Relaxed structures from a DFT study of Ni substituting for Si at the metastable form of the coincidence interface of Si-terminated NiSi2(111) with O-terminated α-quartz SiO2(0001)

They can include metastable forms and reference structures, such as a clean host or a free molecule. Learned potentials proposed many of the starting structures, and made any amorphous part.

A periodic cell (Ni38O48Si93), relaxed in r2SCAN with the first 33 atoms held:
179
Lattice="9.52 3.2978 0 -7.616 6.5957 0 -0.1649 -0.3403 27.5244" pbc="T T T"
Si -4.725 6.438 22.574
Si 0.007 7.894 22.567
Si -1.216 3.281 22.749
Si 3.422 4.505 22.912
O 3.299 1.285 23.177
O 0.062 6.481 23.345
O -1.65 4.631 23.546
O 7.673 2.518 23.643
O -0.281 2.346 23.702
O 2.869 5.795 23.733
O -5.008 5.403 23.787
O 3.897 3.492 24.135
Si -0.904 5.771 24.498
Si 3.814 1.872 24.638
Si 0.181 2.374 25.287
Si 2.185 5.782 25.254
Si 0.182 8.958 25.283
Si -5.48 5.61 25.359
Si 5.989 5.664 25.499
Ni -1.783 7.681 25.869
Ni 2.107 1.283 26.104
Ni 4.049 4.513 26.11
Ni 0.314 4.602 26.08
Ni -1.708 1.211 26.214
Ni 2.094 7.889 26.163
Ni -3.618 4.494 26.277
Si 0.221 0.179 26.719
Si 5.904 3.304 26.705
Si 3.986 6.716 26.737
Si 2.149 3.438 26.804
Si -1.619 3.474 26.782
Si -3.626 6.698 26.785
Si 0.19 6.78 26.765
Si -1.548 8.126 0.693
Si 2.293 1.588 0.829
Si 4.198 4.811 0.817
Si 0.422 4.878 0.818
Si -1.516 1.574 0.895
Si -3.374 4.903 0.935
Si 2.282 8.174 0.868
Ni 6.105 3.714 1.618
Ni 4.215 7.035 1.604
Ni 0.387 0.483 1.669
Ni -1.472 3.771 1.69
Ni 2.306 3.769 1.698
Ni -3.424 7.097 1.69
Ni 0.363 7.073 1.657
Si 0.413 2.667 2.42
Si 4.201 2.673 2.429
Si 6.12 5.937 2.363
Si -5.326 5.958 2.372
Si -1.518 5.979 2.414
Si 2.287 5.977 2.371
Si 0.393 9.257 2.395
Si 6.107 3.74 3.939
Si 4.202 7.055 3.932
Si 0.386 0.471 3.978
Si -1.5 3.763 3.984
Si 2.307 3.766 3.985
Si -3.419 7.084 3.981
Si 0.37 7.057 3.961
Ni 6.104 5.94 4.7
Ni -5.323 5.956 4.717
Ni 2.295 5.979 4.713
Ni 0.391 9.245 4.75
Ni 0.407 2.665 4.769
Ni 4.21 2.681 4.788
Ni -1.539 5.96 4.764
Si -1.511 1.559 5.489
Si 2.309 1.554 5.528
Si -3.437 4.838 5.51
Si 0.392 4.88 5.491
Si 4.192 4.88 5.51
Si -1.515 8.155 5.542
Si 2.303 8.159 5.524
Si 0.406 2.661 7.096
Si 4.209 2.663 7.12
Si 6.103 5.939 7.05
Si -5.318 5.957 7.082
Si -1.549 5.958 7.098
Si 2.295 5.979 7.062
Si 0.395 9.228 7.093
Ni -1.506 1.536 7.782
Ni 2.317 1.556 7.842
Ni -3.455 4.814 7.827
Ni 0.39 4.895 7.782
Ni 4.188 4.887 7.817
Ni 2.318 8.152 7.846
Ni -1.519 8.138 7.869
Si -1.511 3.75 8.533
Si 0.406 0.473 8.61
Si 2.29 3.767 8.603
Si 6.093 3.756 8.585
Si -3.411 7.002 8.66
Si 4.183 7.042 8.741
Si 0.392 7.091 8.651
Si 0.348 4.948 10.139
Si -1.52 1.566 10.188
Si 4.226 4.845 10.186
Si 2.396 1.59 10.305
Si -3.458 4.724 10.314
Si 2.305 8.186 10.259
Si -1.607 8.176 10.393
Ni -1.453 3.771 10.743
Ni 0.432 0.487 10.841
Ni 6.139 3.775 10.788
Ni 2.163 3.859 10.83
Ni -3.408 6.885 10.899
Ni 0.397 7.166 10.914
Ni 4.093 7.052 11.094
Ni 4.136 2.652 11.418
Si 0.422 2.65 11.59
Si 7.992 2.783 11.715
Si -1.427 5.949 11.675
Si -5.34 5.974 11.677
Si 2.087 5.96 11.746
Ni 6.142 5.993 11.66
Ni 3.91 4.879 12.433
Si -1.488 3.025 12.957
Si 3.69 2.953 13.607
Si 8.081 4.06 13.734
Si 4.115 6.637 13.665
Si -0.968 5.142 13.868
O 3.016 7.66 14.357
O -0.123 0.163 14.514
O 4.635 1.9 14.45
O 2.279 2.934 14.471
O 0.534 4.989 14.524
O 6.85 4.206 14.828
O 5.332 6.557 14.763
O -1.813 6.092 14.857
Si 2.234 8.723 15.322
Si 1.393 3.918 15.41
Si -2.593 7.339 15.522
Si 6.123 5.422 15.636
O 0.879 8.084 15.936
O -3.902 6.681 16.178
O 0.372 3.005 16.293
O -2.277 2.987 16.414
O 2.396 4.766 16.368
O 5.055 4.681 16.583
O -6.351 5.864 16.552
O -1.651 7.979 16.666
Si -0.14 8.197 17.192
Si -0.922 3.175 17.271
Si -4.951 6.174 17.279
Si 3.656 4.623 17.386
O 7.532 3.032 17.944
O -0.834 4.657 17.893
O -4.475 4.816 18.041
O 3.56 3.195 18.122
O 0.269 7.039 18.242
O 2.453 0.762 18.349
O 3.647 5.851 18.426
O -0.968 2.096 18.461
Si -0.314 5.733 18.983
Si 3.015 2.053 19.128
Si 7.933 4.059 19.129
Si 4.315 7.145 19.128
O -1.609 6.161 19.842
O 3.126 7.977 19.809
O 1.75 2.633 19.941
O 0.892 5.128 19.888
O -0.422 0.151 20.04
O 4.253 1.605 20.068
O 6.637 4.383 20.064
O -4.132 3.365 20.237
Si 1.13 3.824 20.831
Si -2.451 7.104 20.835
Si 2.348 8.95 20.82
Si 5.917 5.404 21.109
O -0.339 3.501 21.409
O -3.445 6.087 21.637
O -6.09 6.464 21.71
O -1.392 7.944 21.741
O 1.322 8.018 21.651
O 4.653 4.752 21.897
O 2.159 4.016 22.052
O -2.571 2.558 22.263

A periodic cell (Ni38O48Si93), relaxed in r2SCAN with the first 33 atoms held:
179
Lattice="9.52 3.2978 0 -7.616 6.5957 0 -0.1649 -0.3403 27.5244" pbc="T T T"
Si -4.725 6.438 22.574
Si 0.007 7.894 22.567
Si -1.216 3.281 22.749
Si 3.422 4.505 22.912
O 3.299 1.285 23.177
O 0.062 6.481 23.345
O -1.65 4.631 23.546
O 7.673 2.518 23.643
O -0.281 2.346 23.702
O 2.869 5.795 23.733
O -5.008 5.403 23.787
O 3.897 3.492 24.135
Si -0.904 5.771 24.498
Si 3.814 1.872 24.638
Si 0.181 2.374 25.287
Si 2.185 5.782 25.254
Si 0.182 8.958 25.283
Si -5.48 5.61 25.359
Si 5.989 5.664 25.499
Ni -1.783 7.681 25.869
Ni 2.107 1.283 26.104
Ni 4.049 4.513 26.11
Ni 0.314 4.602 26.08
Ni -1.708 1.211 26.214
Ni 2.094 7.889 26.163
Ni -3.618 4.494 26.277
Si 0.221 0.179 26.719
Si 5.904 3.304 26.705
Si 3.986 6.716 26.737
Si 2.149 3.438 26.804
Si -1.619 3.474 26.782
Si -3.626 6.698 26.785
Si 0.19 6.78 26.765
Si -1.554 8.128 0.691
Si 2.291 1.589 0.826
Si 4.192 4.818 0.816
Si 0.418 4.882 0.817
Si -1.518 1.578 0.895
Si -3.382 4.901 0.932
Si 2.278 8.182 0.863
Ni 6.1 3.719 1.607
Ni 4.2 7.04 1.605
Ni 0.356 7.082 1.647
Ni 0.388 0.491 1.67
Ni -1.476 3.778 1.685
Ni 2.301 3.773 1.695
Ni -3.428 7.092 1.683
Si 6.112 5.944 2.347
Si 0.407 2.673 2.418
Si 4.197 2.67 2.406
Si -5.332 5.963 2.372
Si -1.52 5.986 2.409
Si 2.273 5.982 2.365
Si 0.391 9.266 2.383
Si 6.096 3.75 3.925
Si 4.178 7.064 3.93
Si 0.383 0.484 3.974
Si -1.51 3.776 3.977
Si 2.297 3.767 3.98
Si -3.427 7.08 3.972
Si 0.362 7.073 3.951
Ni -5.333 5.963 4.724
Ni 2.265 5.98 4.71
Ni 6.086 5.957 4.672
Ni 0.386 9.265 4.727
Ni 0.396 2.68 4.766
Ni 4.205 2.67 4.756
Ni -1.534 5.973 4.758
Si -1.531 1.577 5.468
Si 2.298 1.563 5.515
Si -3.437 4.854 5.492
Si 0.373 4.886 5.518
Si 4.177 4.875 5.454
Si -1.514 8.172 5.532
Si 2.288 8.166 5.504
Si 6.064 5.959 7.019
Si 4.192 2.643 7.094
Si 0.383 2.673 7.092
Si -5.329 5.972 7.088
Si -1.55 5.991 7.096
Si 2.263 5.973 7.06
Si 0.395 9.254 7.068
Ni -1.55 1.576 7.749
Ni 4.158 4.855 7.732
Ni 2.293 1.564 7.823
Ni -3.449 4.841 7.799
Ni 0.357 4.899 7.826
Ni 2.301 8.153 7.813
Ni -1.506 8.175 7.856
Si 0.378 0.476 8.563
Si -1.55 3.772 8.566
Si 2.264 3.754 8.598
Si 6.072 3.787 8.58
Si -3.423 7.048 8.649
Si 4.186 7.031 8.621
Si 0.398 7.114 8.66
Si -1.544 1.6 10.099
Si 4.115 4.748 10.082
Si 0.342 4.959 10.181
Si -3.5 4.85 10.257
Si 2.402 8.238 10.273
Si -1.49 8.267 10.364
Si 2.405 1.505 10.481
Ni 0.306 0.572 10.773
Ni -1.538 3.789 10.805
Ni 2.148 3.84 10.844
Ni 6.104 3.903 10.826
Ni 4.215 6.871 10.862
Ni -3.199 6.974 10.873
Ni 0.473 7.198 10.918
Ni -5.309 5.942 11.173
Ni 4.153 2.665 11.412
Si 0.356 2.68 11.583
Si 2.22 5.99 11.622
Si 7.987 2.828 11.71
Si -1.347 6.001 11.705
Si 6.134 5.986 11.748
Ni 4.06 4.933 12.471
Si -1.419 3.074 13.105
Si 3.719 2.917 13.556
Si 8.076 4.053 13.757
Si -0.878 5.218 13.897
Si 3.949 6.362 14.036
O 2.292 2.936 14.401
O 2.959 7.591 14.426
O -0.12 0.137 14.516
O 4.652 1.928 14.491
O 0.613 5.035 14.58
O 6.849 4.162 14.867
O -1.736 6.148 14.896
O 5.217 6.449 15.048
Si 1.489 3.929 15.4
Si 2.209 8.714 15.359
Si -2.571 7.363 15.554
Si 6.188 5.343 15.773
O 0.856 8.091 15.98
O -3.88 6.667 16.181
O 2.602 4.758 16.27
O -2.153 2.952 16.391
O 0.505 3.044 16.351
O -6.341 5.858 16.554
O -1.668 8.005 16.732
O 5.232 4.587 16.824
Si -0.151 8.216 17.244
Si -0.828 3.185 17.286
Si -4.936 6.163 17.278
Si 3.736 4.598 17.438
O -0.802 4.678 17.884
O 7.567 3.061 17.966
O -4.465 4.805 18.043
O 3.507 3.191 18.166
O 2.45 0.746 18.349
O 0.267 7.065 18.297
O 3.636 5.859 18.431
O -0.904 2.113 18.481
Si -0.298 5.731 19.004
Si 7.949 4.095 19.15
Si 4.299 7.159 19.134
Si 2.999 2.023 19.156
O 3.098 8.008 19.774
O 0.915 5.102 19.881
O -1.597 6.125 19.869
O 1.739 2.583 19.985
O 6.631 4.44 20.041
O -0.444 0.179 20.096
O 4.259 1.577 20.063
O -4.17 3.394 20.268
Si 1.131 3.804 20.841
Si -2.444 7.086 20.845
Si 2.34 8.955 20.826
Si 5.905 5.426 21.115
O -0.346 3.503 21.406
O -3.44 6.078 21.647
O -6.083 6.457 21.704
O -1.387 7.945 21.734
O 1.326 8.007 21.652
O 4.65 4.746 21.891
O 2.158 4.01 22.058
O -2.576 2.564 22.265

A periodic cell (Ni38O48Si93), relaxed in r2SCAN with the first 33 atoms held:
179
Lattice="9.52 3.2978 0 -7.616 6.5957 0 -0.1649 -0.3403 27.5244" pbc="T T T"
Si -4.725 6.438 22.574
Si 0.007 7.894 22.567
Si -1.216 3.281 22.749
Si 3.422 4.505 22.912
O 3.299 1.285 23.177
O 0.062 6.481 23.345
O -1.65 4.631 23.546
O 7.673 2.518 23.643
O -0.281 2.346 23.702
O 2.869 5.795 23.733
O -5.008 5.403 23.787
O 3.897 3.492 24.135
Si -0.904 5.771 24.498
Si 3.814 1.872 24.638
Si 0.181 2.374 25.287
Si 2.185 5.782 25.254
Si 0.182 8.958 25.283
Si -5.48 5.61 25.359
Si 5.989 5.664 25.499
Ni -1.783 7.681 25.869
Ni 2.107 1.283 26.104
Ni 4.049 4.513 26.11
Ni 0.314 4.602 26.08
Ni -1.708 1.211 26.214
Ni 2.094 7.889 26.163
Ni -3.618 4.494 26.277
Si 0.221 0.179 26.719
Si 5.904 3.304 26.705
Si 3.986 6.716 26.737
Si 2.149 3.438 26.804
Si -1.619 3.474 26.782
Si -3.626 6.698 26.785
Si 0.19 6.78 26.765
Si -1.53 8.136 0.694
Si 2.316 1.595 0.832
Si 4.221 4.823 0.819
Si 0.448 4.887 0.823
Si -1.489 1.589 0.898
Si -3.349 4.91 0.937
Si 2.307 8.188 0.871
Ni 6.131 3.728 1.613
Ni 4.238 7.045 1.613
Ni 0.414 0.499 1.682
Ni -1.442 3.787 1.697
Ni 2.338 3.778 1.707
Ni -3.396 7.102 1.688
Ni 0.388 7.09 1.652
Si 0.444 2.684 2.434
Si 4.236 2.678 2.43
Si 6.15 5.949 2.363
Si -5.298 5.972 2.378
Si -1.485 5.996 2.421
Si 2.307 5.99 2.373
Si 0.419 9.272 2.397
Si 6.148 3.762 3.938
Si 4.241 7.074 3.944
Si 0.429 0.499 3.992
Si -1.448 3.791 3.995
Si 2.359 3.78 3.997
Si -3.371 7.095 3.982
Si 0.415 7.087 3.96
Ni -5.278 5.981 4.725
Ni 2.324 5.997 4.715
Ni 6.156 5.963 4.697
Ni 0.461 2.7 4.791
Ni 4.27 2.679 4.79
Ni -1.476 5.995 4.776
Ni 0.43 9.276 4.752
Si -1.457 1.585 5.505
Si 2.362 1.581 5.547
Si -3.376 4.867 5.496
Si 0.436 4.908 5.545
Si 4.236 4.893 5.483
Si 2.342 8.184 5.511
Si -1.452 8.182 5.585
Si 6.171 5.964 7.048
Si 0.479 2.708 7.124
Si 4.291 2.68 7.128
Si -5.254 6.002 7.082
Si -1.469 6.012 7.118
Si 2.334 6.004 7.07
Si 0.452 9.267 7.105
Ni -1.428 1.579 7.804
Ni -3.376 4.858 7.797
Ni 4.241 4.898 7.758
Ni 2.372 8.195 7.814
Ni 2.388 1.601 7.873
Ni 0.437 4.936 7.868
Ni -1.424 8.183 7.948
Si 0.496 0.495 8.631
Si -1.455 3.787 8.59
Si 6.148 3.822 8.624
Si 4.242 7.058 8.64
Si 2.353 3.81 8.659
Si -3.337 7.057 8.673
Si 0.493 7.134 8.773
Si 4.23 4.831 10.126
Si -1.359 1.572 10.155
Si -3.388 4.833 10.165
Si 2.408 8.257 10.207
Si 0.445 4.973 10.267
Si 2.53 1.611 10.381
Si -1.432 8.256 10.495
Ni -1.495 3.768 10.825
Ni 6.238 3.943 10.845
Ni 0.582 0.519 10.878
Ni 2.251 3.864 10.901
Ni -3.258 6.925 10.923
Ni 4.208 7.062 10.889
Ni 0.634 7.184 11.085
Ni 4.257 2.72 11.451
Si 0.467 2.703 11.635
Si -1.289 6.002 11.713
Si -3.382 2.759 11.8
Si 8.101 2.864 11.757
Si -5.167 5.901 11.767
Ni 4.067 4.997 12.39
Si 2.439 6.707 12.62
Si -1.312 3.102 13.11
Ni 4.729 7.181 13.224
Si 3.731 2.994 13.588
Si 8.023 4.113 13.79
Si -0.866 5.256 13.906
O 2.448 7.662 14.024
O 4.637 1.931 14.462
O 2.341 3.061 14.467
O 0.631 5.115 14.563
O -0.221 0.263 14.652
O 6.719 4.208 14.768
O 5.265 6.573 14.827
O -1.737 6.181 14.886
Si 2.057 8.69 15.245
Si 1.441 3.997 15.443
Si -2.612 7.368 15.542
Si 6.05 5.449 15.629
O 0.743 8.11 15.977
O -3.924 6.634 16.101
O 0.393 3.05 16.252
O -6.303 5.626 16.337
O -2.247 2.91 16.391
O 2.411 4.811 16.445
O 5.076 4.664 16.66
O -1.756 7.997 16.76
Si -0.909 3.153 17.237
Si -4.997 6.097 17.168
Si -0.231 8.2 17.264
Si 3.675 4.612 17.447
O -0.86 4.639 17.865
O 7.492 3.026 18.017
O -4.503 4.802 18.026
O 3.523 3.16 18.136
O 2.354 0.733 18.197
O 0.208 7.024 18.282
O -0.904 2.072 18.434
O 3.669 5.811 18.524
Si -0.311 5.668 18.984
Si 2.981 1.954 19.066
Si 7.922 4.095 19.148
Si 4.29 7.166 19.145
O 0.926 5.022 19.819
O 3.075 8.024 19.756
O 4.245 1.441 19.949
O -1.565 6.036 19.923
O 1.769 2.515 19.978
O 6.615 4.491 20.035
O -0.477 0.186 20.114
O -4.179 3.455 20.307
Si 1.151 3.751 20.814
Si -2.436 7.042 20.825
Si 2.328 8.964 20.822
Si 5.894 5.464 21.119
O -0.324 3.475 21.413
O -3.431 6.071 21.673
O -6.082 6.453 21.701
O -1.388 7.935 21.712
O 1.332 8.008 21.664
O 4.655 4.767 21.905
O 2.174 4.001 22.036
O -2.582 2.575 22.277

A periodic cell (Ni37O48Si94), relaxed in r2SCAN with the first 33 atoms held:
179
Lattice="9.52 3.2978 0 -7.616 6.5957 0 -0.1649 -0.3403 27.5244" pbc="T T T"
Si -4.725 6.438 22.574
Si 0.007 7.894 22.567
Si -1.216 3.281 22.749
Si 3.422 4.505 22.912
O 3.299 1.285 23.177
O 0.062 6.481 23.345
O -1.65 4.631 23.546
O 7.673 2.518 23.643
O -0.281 2.346 23.702
O 2.869 5.795 23.733
O -5.008 5.403 23.787
O 3.897 3.492 24.135
Si -0.904 5.771 24.498
Si 3.814 1.872 24.638
Si 0.181 2.374 25.287
Si 2.185 5.782 25.254
Si 0.182 8.958 25.283
Si -5.48 5.61 25.359
Si 5.989 5.664 25.499
Ni -1.783 7.681 25.869
Ni 2.107 1.283 26.104
Ni 4.049 4.513 26.11
Ni 0.314 4.602 26.08
Ni -1.708 1.211 26.214
Ni 2.094 7.889 26.163
Ni -3.618 4.494 26.277
Si 0.221 0.179 26.719
Si 5.904 3.304 26.705
Si 3.986 6.716 26.737
Si 2.149 3.438 26.804
Si -1.619 3.474 26.782
Si -3.626 6.698 26.785
Si 0.19 6.78 26.765
Si -1.522 8.128 0.695
Si 2.326 1.586 0.831
Si 4.23 4.813 0.818
Si 0.457 4.878 0.822
Si -1.475 1.576 0.898
Si -3.336 4.898 0.936
Si 2.318 8.178 0.87
Ni 6.142 3.72 1.616
Ni 4.253 7.034 1.614
Ni 0.428 0.485 1.688
Ni -1.429 3.772 1.696
Ni 2.348 3.767 1.71
Ni -3.385 7.089 1.689
Ni 0.4 7.079 1.654
Si 0.456 2.67 2.439
Si 4.248 2.665 2.429
Si 6.165 5.939 2.373
Si -5.284 5.958 2.384
Si -1.472 5.982 2.422
Si 2.321 5.98 2.375
Si 0.431 9.261 2.402
Si 6.168 3.743 3.942
Si 4.266 7.052 3.943
Si 0.452 0.477 3.994
Si -1.427 3.77 3.993
Si 2.38 3.76 3.998
Si -3.352 7.069 3.982
Si 0.437 7.068 3.96
Ni 6.184 5.943 4.717
Ni -5.257 5.953 4.738
Ni 2.35 5.979 4.719
Ni 0.481 2.678 4.795
Ni 4.291 2.651 4.789
Ni -1.454 5.971 4.775
Ni 0.451 9.257 4.755
Si -1.426 1.558 5.52
Si 2.384 1.555 5.547
Si -3.349 4.847 5.504
Si 0.464 4.886 5.543
Si 4.26 4.866 5.474
Si 2.361 8.163 5.522
Si -1.427 8.154 5.585
Si 4.322 2.634 7.127
Si 0.519 2.677 7.128
Si 6.208 5.931 7.064
Si -5.219 5.963 7.093
Si -1.433 5.974 7.117
Si 2.376 5.977 7.07
Si 0.492 9.232 7.109
Ni 4.276 4.847 7.75
Ni -1.377 1.537 7.827
Ni -3.333 4.83 7.819
Ni 2.402 8.165 7.831
Ni 2.421 1.563 7.869
Ni 0.484 4.909 7.859
Ni -1.387 8.137 7.94
Si -1.401 3.754 8.578
Si 6.188 3.777 8.595
Si 4.281 7.016 8.597
Si 0.56 0.447 8.685
Si 2.39 3.771 8.651
Si -3.305 7.029 8.681
Si 0.536 7.101 8.787
Si 4.286 4.79 10.135
Si -1.271 1.522 10.168
Si -3.342 4.809 10.198
Si 0.511 4.945 10.255
Si 2.479 8.204 10.265
Si 2.571 1.581 10.385
Si -1.392 8.209 10.468
Ni -1.404 3.741 10.804
Ni 6.308 3.874 10.802
Ni 4.279 7.002 10.813
Ni 0.643 0.468 10.95
Ni 2.305 3.819 10.887
Ni -3.224 6.913 10.934
Ni 0.661 7.142 11.105
Ni 4.303 2.719 11.48
Si -3.27 2.665 11.664
Si 0.538 2.67 11.654
Si -1.272 5.972 11.698
Si 8.127 2.814 11.777
Si -5.042 5.792 11.917
Ni 4.021 5.064 12.43
Si 2.347 6.651 12.671
Si -1.283 3.109 13.079
Si 4.879 6.995 13.298
Si 3.728 3.07 13.615
Si 8.014 4.139 13.771
Si -0.894 5.272 13.895
O 2.388 7.677 14.032
O 4.629 1.981 14.483
O 2.326 3.075 14.49
O 0.605 5.128 14.558
O -0.271 0.29 14.692
O 6.691 4.309 14.741
O -1.758 6.205 14.873
O 5.268 6.702 14.872
Si 2.019 8.709 15.252
Si 1.405 4.006 15.443
Si -2.632 7.393 15.537
Si 6.041 5.492 15.658
O 0.717 8.117 15.996
O -3.944 6.645 16.086
O 0.345 3.054 16.233
O -6.322 5.634 16.329
O -2.296 2.962 16.44
O 2.343 4.824 16.478
O 4.999 4.721 16.605
O -1.779 7.996 16.774
Si -5.014 6.111 17.157
Si -0.923 3.173 17.253
Si -0.256 8.209 17.279
Si 3.626 4.63 17.451
O -0.849 4.655 17.876
O 7.462 3.045 18.016
O -4.521 4.808 18.01
O 3.528 3.169 18.126
O 2.349 0.745 18.19
O 0.196 7.048 18.308
O -0.915 2.078 18.432
O 3.656 5.822 18.53
Si -0.31 5.683 19.001
Si 2.981 1.963 19.061
Si 4.28 7.181 19.143
Si 7.909 4.104 19.152
O 3.066 8.043 19.747
O 0.929 5.038 19.833
O 4.243 1.448 19.944
O -1.574 6.036 19.93
O 1.767 2.531 19.964
O 6.601 4.505 20.03
O -0.49 0.193 20.115
O -4.187 3.469 20.302
Si 1.151 3.757 20.817
Si -2.44 7.049 20.827
Si 2.322 8.974 20.824
Si 5.886 5.478 21.118
O -0.324 3.474 21.41
O -3.436 6.073 21.667
O -6.084 6.459 21.699
O -1.388 7.94 21.709
O 1.33 8.009 21.66
O 4.648 4.776 21.899
O 2.176 3.995 22.037
O -2.584 2.584 22.27

A slab (Ni38O48Si93, net moment 3.8 μB), relaxed in r2SCAN with the first 33 atoms held:
179
Lattice="9.52 3.2978 0 -7.616 6.5957 0 0 0 39.92" pbc="T T F"
Si -4.725 6.438 15.118
Si 0.007 7.894 15.111
Si -1.216 3.281 15.294
Si 3.422 4.505 15.457
O 3.299 1.285 15.722
O 0.062 6.481 15.89
O -1.65 4.631 16.091
O -0.281 2.346 16.247
O 0.057 9.114 16.187
O -5.008 5.403 16.331
O 2.869 5.795 16.277
O 3.897 3.492 16.68
Si -0.904 5.771 17.042
Si 3.814 1.872 17.183
Si 0.181 2.374 17.831
Si 2.185 5.782 17.799
Si 0.182 8.958 17.827
Si -5.48 5.61 17.904
Si 5.989 5.664 18.043
Ni -1.783 7.681 18.413
Ni 2.107 1.283 18.648
Ni 0.314 4.602 18.624
Ni 4.049 4.513 18.654
Ni 2.094 7.889 18.708
Ni -3.618 4.494 18.822
Ni 7.812 4.509 18.758
Si 5.904 3.304 19.25
Si 0.221 0.179 19.264
Si 2.149 3.438 19.348
Si -1.619 3.474 19.327
Si -3.626 6.698 19.329
Si 3.986 6.716 19.282
Si 0.19 6.78 19.31
O 2.366 9.027 6.497
O -2.158 7.377 6.635
O 0.929 4.127 6.862
O 5.603 5.749 6.889
O 2.723 2.314 7.577
O 7.405 3.979 7.668
O -0.723 0.848 8.047
Si 1.935 9.239 8.04
O 4.076 2.459 8.073
Si 1.765 3.579 8.13
Si -2.751 7.578 8.124
Si 6.479 5.29 8.166
O -3.746 6.406 8.603
O 0.894 8.166 8.635
O -2.02 3.094 8.764
O 2.737 4.65 8.855
O -6.346 6.042 9.069
O 0.672 3.008 9.185
O 5.41 4.823 9.297
O -1.657 7.826 9.29
Si -4.888 6.232 9.722
Si -0.807 3.178 9.825
Si -0.177 8.156 9.833
Si 3.932 4.67 9.941
O -0.829 4.638 10.51
O 7.412 2.966 10.636
O -4.493 4.942 10.628
O 2.666 0.957 10.651
O 3.832 3.353 10.874
O 3.707 5.95 10.902
O 0.287 7.015 10.876
O -1.068 2.078 10.98
Si 3.141 2.123 11.643
Si -0.281 5.694 11.584
Si 7.875 4.068 11.709
Si 4.312 7.225 11.662
O 3.093 8.017 12.349
O 1.821 2.612 12.457
O 0.938 5.098 12.483
O -1.553 6.095 12.495
O 4.262 1.534 12.649
O 9.068 3.505 12.632
O 6.607 4.428 12.666
O 5.356 6.734 12.813
Si 1.165 3.766 13.372
Si -2.433 7.062 13.414
Si 2.329 8.983 13.364
Si 5.891 5.47 13.666
O -0.311 3.442 13.963
O -3.428 6.057 14.235
O 1.322 8.032 14.209
O -6.094 6.473 14.269
O -1.409 7.943 14.332
O 4.643 4.797 14.466
O 2.167 3.957 14.63
O -2.6 2.601 14.843
Si -1.715 7.78 20.764
Si 2.127 1.245 20.896
Si 0.26 4.533 20.887
Si 4.039 4.47 20.884
Si 2.12 7.828 20.936
Si 7.841 4.532 20.963
Si -3.536 4.555 21.002
Ni 0.221 0.136 21.732
Ni 5.942 3.374 21.679
Ni -3.597 6.748 21.748
Ni 0.202 6.732 21.715
Ni 4.051 6.696 21.67
Ni -1.636 3.433 21.756
Ni 2.147 3.43 21.764
Si -5.493 5.615 22.437
Si 2.123 5.638 22.425
Si 5.954 5.597 22.417
Si 0.251 2.324 22.465
Si 4.039 2.326 22.476
Si -1.682 5.645 22.46
Si 0.226 8.916 22.453
Si 0.215 0.127 24.041
Si -1.665 3.436 24.043
Si 2.147 3.424 24.047
Si 5.939 3.406 23.998
Si -3.595 6.739 24.038
Si 0.212 6.726 24.018
Si 4.04 6.72 23.996
Ni 5.941 5.61 24.75
Ni 0.244 2.322 24.807
Ni 4.052 2.33 24.832
Ni -5.499 5.614 24.789
Ni -1.702 5.649 24.8
Ni 2.136 5.642 24.768
Ni 0.216 8.908 24.807
Si 0.217 4.544 25.503
Si 4.036 4.532 25.546
Si 7.843 4.52 25.541
Si 2.147 1.221 25.576
Si -3.589 4.514 25.55
Si -1.68 7.828 25.63
Si 2.123 7.822 25.582
Si 0.238 2.328 27.127
Si -5.488 5.622 27.148
Si 2.129 5.639 27.111
Si 5.934 5.607 27.101
Si -1.713 5.667 27.137
Si 4.059 2.315 27.173
Si 0.216 8.914 27.156
Ni 4.037 4.519 27.847
Ni 7.845 4.52 27.83
Ni 0.193 4.571 27.765
Ni 2.157 1.226 27.884
Ni -3.589 4.505 27.85
Ni 2.119 7.818 27.899
Ni -1.677 7.834 27.989
Si -1.673 3.417 28.628
Si 2.083 3.448 28.607
Si 0.242 0.144 28.664
Si 5.96 3.446 28.749
Si 4.026 6.708 28.704
Si -3.582 6.699 28.759
Si 0.215 6.75 28.764
Si 0.16 4.62 30.062
Si -3.568 4.441 30.235
Si 4.01 4.42 30.172
Si 7.885 4.501 30.214
Si 2.247 1.273 30.35
Si 2.126 7.825 30.291
Si -1.777 7.871 30.529
Ni 1.957 3.552 30.813
Ni 0.3 0.176 30.882
Ni -1.626 3.381 30.863
Ni 4.035 6.721 30.948
Ni 6.035 3.534 31.023
Ni -3.601 6.536 31.026
Ni 0.217 6.76 31.066
Ni 3.944 2.362 31.478
Si 0.298 8.997 31.838
Si -1.746 5.568 31.889
Si -5.515 5.606 31.953
Si 6.059 5.689 32.009
Si 0.193 2.177 32.219
Ni 0.234 4.463 32.326
Si 2.06 5.858 32.302
Ni 4.055 4.652 32.362
Si 2.407 3.194 33.064
Si -1.694 3.446 33.321
Si -7.437 6.569 33.293
Si 3.921 6.839 33.404
